Relaxed structures from a DFT study of AlMe3 adsorbed on chlorinated monoclinic HfO2(-111), with 2.3 terminal Cl and 6.9 bridging Cl per nm²

They can include metastable forms and reference structures, such as a clean host or a free molecule. Learned potentials proposed many of the starting structures, and made any amorphous part.

A slab (AlC3Cl24H9Hf36O60), relaxed in r2SCAN+rVV10 with the first 42 atoms held:
133
Lattice="11.8704 0 0 -4.9449 11.0328 0 0 0 32" pbc="T T F"
Cl 4.511 2.11 5
Cl -1.092 5.788 5.001
Cl 5.171 9.465 5
Cl -0.351 2.509 5.469
Cl 5.913 6.187 5.468
Cl 0.31 9.863 5.469
Cl 7.944 3.608 5.684
Cl 2.34 7.286 5.684
Cl -3.265 10.963 5.684
Cl 7.888 0.628 5.99
Cl 2.283 4.305 5.99
Cl -3.322 7.982 5.99
O 10.39 0.469 7.192
Hf 9.594 2.335 7.177
O 4.785 4.146 7.191
Hf 3.989 6.012 7.177
O -0.821 7.824 7.192
Hf -1.616 9.69 7.177
Hf 3.752 2.41 7.281
Hf -1.853 6.087 7.281
Hf 4.412 9.765 7.281
O 4.139 0.48 7.472
O -1.466 4.158 7.473
O 4.799 7.835 7.473
Hf 6.124 0.074 7.667
Hf 0.519 3.752 7.667
Hf 6.784 7.429 7.666
O 1.78 2.051 7.759
O 8.045 5.729 7.76
O 2.44 9.406 7.759
Hf 0.452 0.42 7.875
Hf 6.717 4.098 7.874
Hf 1.112 7.775 7.874
O 5.896 2.092 8.122
O 0.29 5.77 8.122
O 6.556 9.447 8.122
O -0.585 2.196 8.509
O 5.681 5.873 8.509
O 0.076 9.551 8.509
O 8.383 2.891 8.671
O 2.777 6.569 8.671
O -2.828 10.246 8.671
O 3.758 2.924 9.388
O -1.846 6.598 9.388
O 4.422 10.275 9.388
O 6.624 0.19 9.746
O 1.018 3.868 9.748
O 7.284 7.545 9.746
O 0.229 0.288 9.986
O 6.496 3.968 9.985
O 0.889 7.644 9.985
Hf 5.435 2.035 10.284
Hf -0.167 5.71 10.284
Hf 6.104 9.383 10.276
O 4.192 0.409 10.449
O -1.414 4.086 10.452
O 4.853 7.766 10.451
Hf -0.273 2.315 10.624
Hf 5.992 5.993 10.625
Hf 0.386 9.669 10.623
Hf 8.527 3.478 10.669
Hf 2.922 7.155 10.668
Hf -2.683 10.834 10.668
O 9.671 1.688 10.834
O 4.068 5.371 10.828
O -1.538 9.047 10.827
Hf 8.419 0.063 10.972
Hf 2.824 3.742 10.983
Hf -2.779 7.416 10.983
O 1.755 1.822 11.295
O 8.02 5.496 11.3
O 2.415 9.175 11.293
O 7.235 1.909 11.514
O 1.634 5.587 11.516
O -3.971 9.263 11.514
O 4.496 2.846 11.883
O -1.108 6.523 11.882
O 5.158 10.195 11.881
O -0.13 2.899 12.645
O 6.141 6.586 12.643
O 0.542 10.263 12.641
O -2.36 10.943 12.748
O 8.847 3.576 12.753
O 3.24 7.267 12.751
O 7.982 0.001 13.136
O 2.368 3.68 13.147
O -3.234 7.357 13.147
Hf 1.552 1.681 13.414
Hf 7.813 5.355 13.418
Hf 2.205 9.031 13.413
O 0.212 0.063 13.482
O 6.474 3.737 13.508
O 0.867 7.413 13.505
Hf 7.73 2.023 13.569
Hf 2.127 5.701 13.576
Hf -3.47 9.378 13.57
O 9.712 1.612 13.842
O 4.113 5.303 13.803
O -1.486 8.978 13.8
Hf 5.171 10.714 13.938
Hf 4.502 3.372 13.998
Hf -1.105 7.046 13.994
O 3.469 1.63 14.112
Hf -1.352 3.44 14.146
O -2.137 5.303 14.104
Hf 4.912 7.122 14.143
O 4.12 8.988 14.124
Hf -0.69 10.8 14.137
Cl 6.635 8.853 15.247
Cl 5.99 1.467 15.268
Cl 0.376 5.143 15.27
Cl 0.314 2.159 15.607
Cl 6.586 5.867 15.604
Cl 0.974 9.522 15.606
Cl 8.582 3.274 15.811
Cl 2.97 6.932 15.8
Cl -2.623 10.615 15.801
Cl 3.785 3.672 16.283
Cl -1.843 7.347 16.276
Cl 4.396 11.03 16.287
H 4.961 7.809 17.712
H 6.649 8.215 18.071
H 0.435 0.379 18.213
C 5.615 8.362 18.395
H 11.11 1.567 18.741
Al 5.09 10.245 18.655
C 11.461 0.541 18.891
H 2.54 9.94 18.894
H 7.918 0.585 19.226
H 5.522 7.846 19.36
C 3.292 10.58 19.366
H 0 0.496 19.907
H 3.239 10.378 20.442

A slab (AlC3Cl24H9Hf36O60), relaxed in r2SCAN+rVV10 with the first 42 atoms held:
133
Lattice="11.8704 0 0 -4.9449 11.0328 0 0 0 32" pbc="T T F"
Cl 4.511 2.11 5
Cl -1.092 5.788 5.001
Cl 5.171 9.465 5
Cl -0.351 2.509 5.469
Cl 5.913 6.187 5.468
Cl 0.31 9.863 5.469
Cl 7.944 3.608 5.684
Cl 2.34 7.286 5.684
Cl -3.265 10.963 5.684
Cl 7.888 0.628 5.99
Cl 2.283 4.305 5.99
Cl -3.322 7.982 5.99
O 10.39 0.469 7.192
Hf 9.594 2.335 7.177
O 4.785 4.146 7.191
Hf 3.989 6.012 7.177
O -0.821 7.824 7.192
Hf -1.616 9.69 7.177
Hf 3.752 2.41 7.281
Hf -1.853 6.087 7.281
Hf 4.412 9.765 7.281
O 4.139 0.48 7.472
O -1.466 4.158 7.473
O 4.799 7.835 7.473
Hf 6.124 0.074 7.667
Hf 0.519 3.752 7.667
Hf 6.784 7.429 7.666
O 1.78 2.051 7.759
O 8.045 5.729 7.76
O 2.44 9.406 7.759
Hf 0.452 0.42 7.875
Hf 6.717 4.098 7.874
Hf 1.112 7.775 7.874
O 5.896 2.092 8.122
O 0.29 5.77 8.122
O 6.556 9.447 8.122
O -0.585 2.196 8.509
O 5.681 5.873 8.509
O 0.076 9.551 8.509
O 8.383 2.891 8.671
O 2.777 6.569 8.671
O -2.828 10.246 8.671
O 3.759 2.92 9.388
O -1.844 6.598 9.389
O 4.418 10.279 9.388
O 6.623 0.19 9.748
O 1.019 3.868 9.746
O 7.284 7.545 9.746
O 0.23 0.29 9.986
O 6.495 3.966 9.985
O 0.888 7.644 9.986
Hf 5.439 2.032 10.284
Hf -0.161 5.706 10.277
Hf 6.095 9.39 10.284
O 4.852 7.765 10.448
O 4.191 0.408 10.452
O -1.412 4.088 10.451
Hf -0.273 2.315 10.626
Hf 5.99 5.992 10.622
Hf 0.387 9.67 10.625
Hf 8.527 3.478 10.668
Hf 2.922 7.157 10.668
Hf -2.683 10.832 10.669
O 9.673 1.693 10.828
O 4.066 5.37 10.827
O -1.539 9.042 10.834
Hf 8.429 0.064 10.983
Hf 2.826 3.738 10.983
Hf -2.792 7.418 10.973
O 1.755 1.818 11.299
O 8.02 5.498 11.293
O 2.414 9.178 11.296
O 7.24 1.91 11.516
O 1.634 5.586 11.514
O -3.975 9.264 11.515
O 4.498 2.845 11.881
O -1.108 6.516 11.883
O 5.156 10.201 11.883
O -0.125 2.908 12.643
O 6.145 6.587 12.639
O 0.531 10.254 12.646
O 3.244 7.266 12.748
O 8.846 3.591 12.752
O -2.363 10.931 12.753
O 7.973 0.002 13.147
O 2.371 3.68 13.146
O -3.23 7.357 13.134
Hf 1.547 1.677 13.417
Hf 7.808 5.354 13.413
Hf 2.211 9.036 13.414
O 0.208 0.059 13.508
O 6.472 3.735 13.504
O 0.87 7.418 13.485
Hf 7.732 2.024 13.576
Hf 2.134 5.7 13.569
Hf -3.48 9.378 13.571
O 9.718 1.625 13.803
O 4.117 5.301 13.799
O -1.498 8.967 13.844
Hf -1.097 7.035 13.94
Hf 4.5 3.37 13.995
Hf 5.161 10.727 13.997
O 3.468 1.627 14.102
Hf -1.355 3.445 14.143
O -2.151 5.311 14.132
Hf 4.915 7.122 14.137
O 4.129 8.985 14.114
Hf -0.692 10.796 14.146
Cl 0.367 5.175 15.244
Cl 5.981 1.465 15.269
Cl 6.65 8.822 15.27
Cl 0.324 2.191 15.603
Cl 6.577 5.845 15.601
Cl 0.974 9.516 15.61
Cl 8.575 3.253 15.801
Cl 2.979 6.937 15.801
Cl -2.629 10.633 15.81
Cl 3.765 3.67 16.276
Cl -1.863 7.372 16.288
Cl 4.45 11.028 16.285
H -1.121 3.995 17.669
H 0.363 4.845 18.135
H 7.784 5.292 18.345
C -0.688 4.688 18.396
H 7.643 7.034 18.591
Al -1.733 6.338 18.658
C 8.198 6.141 18.896
H 0.162 8.071 18.914
H -0.684 4.141 19.348
H -1.391 8.827 19.27
C -0.81 7.907 19.39
H 7.956 5.974 19.952
H -0.617 7.796 20.462

A slab (AlC3Cl24H9Hf36O60), relaxed in r2SCAN+rVV10 with the first 42 atoms held:
133
Lattice="11.8704 0 0 -4.9449 11.0328 0 0 0 32" pbc="T T F"
Cl 4.511 2.11 5
Cl -1.092 5.788 5.001
Cl 5.171 9.465 5
Cl -0.351 2.509 5.469
Cl 5.913 6.187 5.468
Cl 0.31 9.863 5.469
Cl 7.944 3.608 5.684
Cl 2.34 7.286 5.684
Cl -3.265 10.963 5.684
Cl 7.888 0.628 5.99
Cl 2.283 4.305 5.99
Cl -3.322 7.982 5.99
O 10.39 0.469 7.192
Hf 9.594 2.335 7.177
O 4.785 4.146 7.191
Hf 3.989 6.012 7.177
O -0.821 7.824 7.192
Hf -1.616 9.69 7.177
Hf 3.752 2.41 7.281
Hf -1.853 6.087 7.281
Hf 4.412 9.765 7.281
O 4.139 0.48 7.472
O -1.466 4.158 7.473
O 4.799 7.835 7.473
Hf 6.124 0.074 7.667
Hf 0.519 3.752 7.667
Hf 6.784 7.429 7.666
O 1.78 2.051 7.759
O 8.045 5.729 7.76
O 2.44 9.406 7.759
Hf 0.452 0.42 7.875
Hf 6.717 4.098 7.874
Hf 1.112 7.775 7.874
O 5.896 2.092 8.122
O 0.29 5.77 8.122
O 6.556 9.447 8.122
O -0.585 2.196 8.509
O 5.681 5.873 8.509
O 0.076 9.551 8.509
O 8.383 2.891 8.671
O 2.777 6.569 8.671
O -2.828 10.246 8.671
O 3.759 2.92 9.388
O -1.843 6.598 9.39
O 4.418 10.278 9.387
O 6.622 0.19 9.748
O 1.02 3.868 9.747
O 7.285 7.545 9.746
O 0.231 0.29 9.986
O 6.495 3.967 9.985
O 0.889 7.643 9.986
Hf 5.439 2.032 10.284
Hf -0.161 5.706 10.279
Hf 6.095 9.39 10.283
O 4.191 0.407 10.453
O -1.411 4.088 10.451
O 4.853 7.764 10.45
Hf -0.273 2.316 10.625
Hf 5.992 5.992 10.622
Hf 0.387 9.669 10.624
Hf 8.528 3.478 10.667
Hf 2.922 7.155 10.668
Hf -2.682 10.831 10.669
O 9.673 1.693 10.826
O 4.067 5.369 10.825
O -1.539 9.042 10.834
Hf 8.429 0.064 10.982
Hf 2.826 3.739 10.983
Hf -2.79 7.417 10.975
O 1.755 1.817 11.3
O 8.022 5.498 11.293
O 2.415 9.177 11.295
O 7.24 1.91 11.514
O 1.634 5.585 11.517
O -3.975 9.263 11.516
O 4.497 2.844 11.881
O -1.107 6.516 11.886
O 5.157 10.203 11.881
O -0.122 2.91 12.644
O 6.149 6.583 12.639
O 0.53 10.25 12.646
O 8.847 3.592 12.749
O 3.243 7.264 12.747
O -2.362 10.93 12.753
O 7.971 0.001 13.146
O 2.371 3.679 13.148
O -3.229 7.355 13.14
Hf 1.548 1.677 13.416
Hf 7.811 5.351 13.413
Hf 2.212 9.034 13.413
O 0.21 0.059 13.508
O 6.472 3.735 13.5
O 0.87 7.413 13.49
Hf 7.733 2.023 13.575
Hf 2.135 5.699 13.576
Hf -3.48 9.377 13.57
O 9.721 1.624 13.793
O 4.121 5.3 13.794
O -1.499 8.966 13.846
Hf -1.095 7.035 13.948
Hf 4.501 3.369 13.992
Hf 5.163 10.728 13.994
O 3.467 1.626 14.103
Hf -1.355 3.443 14.142
O -2.147 5.31 14.134
Hf 4.916 7.122 14.134
O 4.133 8.986 14.103
Hf -0.693 10.795 14.145
Cl 5.978 1.464 15.266
Cl 0.37 5.173 15.267
Cl 6.65 8.822 15.269
Cl 0.314 2.185 15.607
Cl 6.579 5.843 15.606
Cl 0.975 9.516 15.607
Cl 8.565 3.242 15.783
Cl 2.99 6.944 15.79
Cl -2.628 10.631 15.811
Cl 3.759 3.674 16.273
Cl -1.863 7.364 16.302
Cl 4.44 11.027 16.278
H -1.149 4.061 17.807
H 1.356 6.128 18.073
H 1.034 7.864 18.148
H 9.107 4.507 18.373
C -1.694 4.645 18.556
C 0.778 6.898 18.592
Al -1.152 6.532 18.656
H -3.386 7.674 19.273
H -2.074 8.851 19.32
H -1.48 4.161 19.518
C -2.336 7.814 19.548
H 1.163 6.926 19.619
H -2.283 7.71 20.638

A slab (AlC3Cl24H9Hf36O60), relaxed in r2SCAN+rVV10 with the first 42 atoms held:
133
Lattice="11.8704 0 0 -4.9449 11.0328 0 0 0 32" pbc="T T F"
Cl 4.511 2.11 5
Cl -1.092 5.788 5.001
Cl 5.171 9.465 5
Cl -0.351 2.509 5.469
Cl 5.913 6.187 5.468
Cl 0.31 9.863 5.469
Cl 7.944 3.608 5.684
Cl 2.34 7.286 5.684
Cl -3.265 10.963 5.684
Cl 7.888 0.628 5.99
Cl 2.283 4.305 5.99
Cl -3.322 7.982 5.99
O 10.39 0.469 7.192
Hf 9.594 2.335 7.177
O 4.785 4.146 7.191
Hf 3.989 6.012 7.177
O -0.821 7.824 7.192
Hf -1.616 9.69 7.177
Hf 3.752 2.41 7.281
Hf -1.853 6.087 7.281
Hf 4.412 9.765 7.281
O 4.139 0.48 7.472
O -1.466 4.158 7.473
O 4.799 7.835 7.473
Hf 6.124 0.074 7.667
Hf 0.519 3.752 7.667
Hf 6.784 7.429 7.666
O 1.78 2.051 7.759
O 8.045 5.729 7.76
O 2.44 9.406 7.759
Hf 0.452 0.42 7.875
Hf 6.717 4.098 7.874
Hf 1.112 7.775 7.874
O 5.896 2.092 8.122
O 0.29 5.77 8.122
O 6.556 9.447 8.122
O -0.585 2.196 8.509
O 5.681 5.873 8.509
O 0.076 9.551 8.509
O 8.383 2.891 8.671
O 2.777 6.569 8.671
O -2.828 10.246 8.671
O 3.76 2.922 9.388
O -1.844 6.599 9.387
O 4.418 10.277 9.389
O 6.624 0.19 9.748
O 1.019 3.868 9.747
O 7.284 7.545 9.747
O 0.23 0.289 9.985
O 6.495 3.966 9.986
O 0.89 7.645 9.985
Hf 5.439 2.033 10.285
Hf -0.166 5.709 10.284
Hf 6.096 9.388 10.283
O 4.192 0.409 10.45
O -1.414 4.088 10.449
O 4.851 7.764 10.451
Hf -0.273 2.316 10.621
Hf 5.993 5.993 10.623
Hf 0.388 9.67 10.621
Hf 8.527 3.477 10.668
Hf 2.922 7.155 10.668
Hf -2.681 10.833 10.666
O 9.672 1.691 10.828
O 4.067 5.369 10.828
O -1.538 9.047 10.834
Hf 8.43 0.062 10.985
Hf 2.825 3.74 10.982
Hf -2.78 7.414 10.979
O 1.755 1.82 11.294
O 8.02 5.497 11.295
O 2.413 9.175 11.298
O 7.238 1.907 11.518
O 1.634 5.587 11.517
O -3.973 9.264 11.514
O 4.496 2.841 11.884
O -1.107 6.522 11.882
O 5.157 10.198 11.884
O -0.123 2.908 12.638
O 6.143 6.582 12.643
O 0.536 10.264 12.642
O 8.842 3.586 12.75
O 3.24 7.264 12.752
O -2.367 10.94 12.754
O 7.975 0 13.15
O 2.371 3.679 13.146
O -3.232 7.357 13.141
Hf 1.546 1.682 13.409
Hf 7.811 5.355 13.413
Hf 2.21 9.032 13.416
O 0.208 0.06 13.506
O 6.472 3.736 13.509
O 0.866 7.416 13.506
Hf 7.731 2.023 13.575
Hf 2.127 5.701 13.574
Hf -3.487 9.376 13.559
O 9.717 1.623 13.805
O 4.112 5.3 13.808
O -1.504 8.985 13.831
Hf 4.498 3.369 13.995
Hf -1.107 7.049 13.993
Hf 5.161 10.725 13.997
O 3.462 1.626 14.118
Hf -1.353 3.444 14.135
O -2.141 5.308 14.11
Hf 4.913 7.12 14.14
O 4.125 8.984 14.119
Hf -0.686 10.799 14.133
Cl 5.984 1.468 15.271
Cl 0.379 5.148 15.266
Cl 6.651 8.821 15.258
Cl 0.315 2.173 15.596
Cl 6.581 5.847 15.608
Cl 0.974 9.525 15.606
Cl 8.592 3.259 15.809
Cl 2.982 6.937 15.808
Cl -2.631 10.63 15.825
Cl 3.78 3.666 16.286
Cl -1.821 7.337 16.287
Cl 4.465 11.024 16.293
H 7.944 8.311 18.15
H 1.971 2.167 18.275
H 6.649 9.522 18.256
H 4.522 0.043 18.382
H -0.739 9.333 18.374
H 0.331 1.599 18.629
C 7.605 9.203 18.683
Al -2.944 10.649 18.697
C -1.024 10.281 18.837
C 1.387 1.466 18.878
H 7.389 8.886 19.711
H 1.509 1.791 19.919
H -0.71 10.228 19.885

A slab (AlC3Cl24H9Hf36O60), relaxed in r2SCAN+rVV10 with the first 42 atoms held:
133
Lattice="11.8704 0 0 -4.9449 11.0328 0 0 0 32" pbc="T T F"
Cl 4.511 2.11 5
Cl -1.092 5.788 5.001
Cl 5.171 9.465 5
Cl -0.351 2.509 5.469
Cl 5.913 6.187 5.468
Cl 0.31 9.863 5.469
Cl 7.944 3.608 5.684
Cl 2.34 7.286 5.684
Cl -3.265 10.963 5.684
Cl 7.888 0.628 5.99
Cl 2.283 4.305 5.99
Cl -3.322 7.982 5.99
O 10.39 0.469 7.192
Hf 9.594 2.335 7.177
O 4.785 4.146 7.191
Hf 3.989 6.012 7.177
O -0.821 7.824 7.192
Hf -1.616 9.69 7.177
Hf 3.752 2.41 7.281
Hf -1.853 6.087 7.281
Hf 4.412 9.765 7.281
O 4.139 0.48 7.472
O -1.466 4.158 7.473
O 4.799 7.835 7.473
Hf 6.124 0.074 7.667
Hf 0.519 3.752 7.667
Hf 6.784 7.429 7.666
O 1.78 2.051 7.759
O 8.045 5.729 7.76
O 2.44 9.406 7.759
Hf 0.452 0.42 7.875
Hf 6.717 4.098 7.874
Hf 1.112 7.775 7.874
O 5.896 2.092 8.122
O 0.29 5.77 8.122
O 6.556 9.447 8.122
O -0.585 2.196 8.509
O 5.681 5.873 8.509
O 0.076 9.551 8.509
O 8.383 2.891 8.671
O 2.777 6.569 8.671
O -2.828 10.246 8.671
O 3.753 2.924 9.362
O -1.85 6.597 9.39
O 4.429 10.265 9.392
O 6.629 0.173 9.731
O 0.991 3.879 9.745
O 7.292 7.548 9.762
O 0.224 0.291 9.984
O 6.496 3.966 9.991
O 0.895 7.642 9.98
Hf 5.45 2.004 10.234
Hf -0.18 5.721 10.282
Hf 6.108 9.398 10.302
O 4.199 0.415 10.454
O -1.419 4.084 10.507
O 4.87 7.758 10.468
Hf 6 5.991 10.628
Hf 0.397 9.651 10.621
Hf -0.292 2.313 10.655
Hf 8.522 3.462 10.707
Hf 2.937 7.148 10.663
Hf -2.685 10.849 10.659
O 4.071 5.357 10.842
O -1.544 9.062 10.802
O 9.656 1.686 10.853
Hf 2.774 3.757 10.92
Hf 8.436 0.045 10.982
Hf -2.771 7.442 10.988
O 1.735 1.844 11.267
O 8.031 5.492 11.304
O 2.468 9.136 11.285
O 7.202 1.891 11.477
O 1.63 5.609 11.504
O -3.948 9.295 11.53
O 4.473 2.863 11.813
O -1.088 6.552 11.879
O 5.186 10.236 11.892
O 0.569 10.162 12.581
O -0.214 2.773 12.724
O 6.103 6.512 12.68
O 8.763 3.51 12.834
O 3.297 7.211 12.775
O -2.347 11.026 12.753
O 2.362 3.684 13.06
O -3.22 7.374 13.143
O 3.054 11.01 13.113
Hf 1.494 1.696 13.427
Hf 7.832 5.361 13.397
Hf 2.238 9.02 13.392
O 0.194 0.049 13.566
Hf 7.469 1.947 13.552
O 6.46 3.779 13.596
Hf 2.15 5.689 13.566
O 0.904 7.44 13.566
Hf -3.416 9.401 13.594
Hf 4.505 3.247 13.757
O -1.429 9.009 13.769
Hf -1.084 7.07 13.984
Hf 5.131 10.773 14.048
Hf -0.637 10.961 14.04
O 4.068 5.222 14.102
O -2.146 5.3 14.109
O 4.175 8.986 14.105
Hf 4.917 7.08 14.201
O 9.444 1.646 14.257
O 3.363 1.712 14.333
Hf -1.441 3.396 14.305
Cl 0.45 5.104 15.218
Cl 6.721 8.719 15.229
H 6.317 1.63 15.477
Cl 0.461 2.131 15.633
Cl 1.13 9.965 15.555
Cl 6.715 5.784 15.67
H 7.508 3.002 15.832
Cl -2.512 10.539 15.822
Cl 2.947 7.069 15.862
C 7.066 2.063 16.184
Cl -1.585 7.379 16.314
H 7.855 1.373 16.479
Cl 4.753 10.788 16.467
Cl 9.706 3.696 16.599
Cl 4.129 3.525 16.689
H 5.008 0.751 17.44
Al 5.936 2.78 17.578
C 5.011 0.654 18.536
H 1.215 9.866 18.608
H 4.04 0.2 18.747
H 7.149 0.28 18.762
C 1.245 10.867 19.035
H 4.94 1.629 19.055
Cl 6.607 3.739 19.296
H 1.216 10.78 20.12

The free adsorbate (AlC3H9), relaxed in r2SCAN+rVV10:
13
AlC3H9
Al -0.002 0.002 -0.004
C -1.852 0.424 0.459
H -2.22 1.293 -0.094
H -1.93 0.694 1.518
H -2.547 -0.4 0.287
C 1.356 1.406 0.011
H 0.957 2.406 0.19
H 1.912 1.434 -0.931
H 2.105 1.212 0.788
C 0.493 -1.827 -0.475
H 0.105 -2.551 0.248
H 0.052 -2.108 -1.438
H 1.571 -1.986 -0.559
